Relaxed surfaces of Pr2Ni15 (R-3m)

Miller indices refer to the conventional cell with roughly a = 4.9 Å, c = 31.1 Å. A slab's termination, or an adsorbate's site, needn't be the most stable one. Unless it was free, the lattice is the bulk crystal's, which may come from another functional.

A (0001) slab with C added as an adsorbate (1 C, 15 Ni and 2 Pr atoms, net moment 4.4 μB), relaxed in RPBE with the first 10 atoms held:
18
Lattice="5.0104 0 0 -2.5052 4.3392 0 0 0 24.7542" pbc="T T F"
Ni 0 0 6.551
Ni 2.505 0 7.062
Ni -1.253 2.17 7.062
Ni 1.253 2.17 7.062
Ni 2.505 1.446 9.085
Ni 0 2.893 9.085
Pr 0 0 9.245
Ni 2.505 0 11.127
Ni -1.253 2.17 11.127
Ni 1.253 2.17 11.127
Pr 0.001 0.001 13.098
Ni 2.601 1.402 13.149
Ni -0.086 2.954 13.149
Ni 1.311 2.272 15.004
Ni 3.91 1.836 15.304
Ni -0.365 4.304 15.304
C 0.513 0.888 15.727
Ni 2.215 3.836 16.344

A (0001) slab (15 Ni and 2 Pr atoms, net moment 6.3 μB), relaxed in RPBE with the first 10 atoms held:
17
Lattice="5.0104 0 0 -2.5052 4.3392 0 0 0 24.7542" pbc="T T F"
Ni 0 0 6.551
Ni 2.505 0 7.062
Ni -1.253 2.17 7.062
Ni 1.253 2.17 7.062
Ni 2.505 1.446 9.085
Ni 0 2.893 9.085
Pr 0 0 9.245
Ni 2.505 0 11.127
Ni -1.253 2.17 11.127
Ni 1.253 2.17 11.127
Pr 2.503 4.335 13.011
Ni 2.503 1.442 13.168
Ni -0.003 2.888 13.168
Ni 1.246 2.159 15.189
Ni 3.753 2.158 15.189
Ni -0.007 4.329 15.189
Ni 2.498 4.326 15.698

A (0001) slab with O added as an adsorbate (15 Ni, 1 O and 2 Pr atoms, net moment 6.4 μB), relaxed in RPBE with the first 10 atoms held:
18
Lattice="5.0104 0 0 -2.5052 4.3392 0 0 0 24.7542" pbc="T T F"
Ni 0 0 6.551
Ni 2.505 0 7.062
Ni -1.253 2.17 7.062
Ni 1.253 2.17 7.062
Ni 2.505 1.446 9.085
Ni 0 2.893 9.085
Pr 0 0 9.245
Ni 2.505 0 11.127
Ni -1.253 2.17 11.127
Ni 1.253 2.17 11.127
Pr 2.505 4.334 13.023
Ni 0 2.871 13.143
Ni 2.505 1.479 13.167
Ni 0 4.3 15.114
Ni 1.289 2.133 15.272
Ni 3.721 2.133 15.272
Ni 2.505 4.214 15.804
O 0 1.571 16.466

A (0001) slab with O added as an adsorbate (15 Ni, 1 O and 2 Pr atoms, net moment 6 μB), relaxed in RPBE with the first 10 atoms held:
18
Lattice="5.0104 0 0 -2.5052 4.3392 0 0 0 24.7542" pbc="T T F"
Ni 0 0 6.551
Ni 2.505 0 7.062
Ni -1.253 2.17 7.062
Ni 1.253 2.17 7.062
Ni 2.505 1.446 9.085
Ni 0 2.893 9.085
Pr 0 0 9.245
Ni 2.505 0 11.127
Ni -1.253 2.17 11.127
Ni 1.253 2.17 11.127
Pr 0 0 13.057
Ni 0 2.893 13.121
Ni 2.505 1.446 13.177
Ni 2.505 0.039 15.249
Ni 1.286 2.15 15.249
Ni 3.724 2.15 15.249
Ni 0 0 15.756
O 0 2.893 16.351
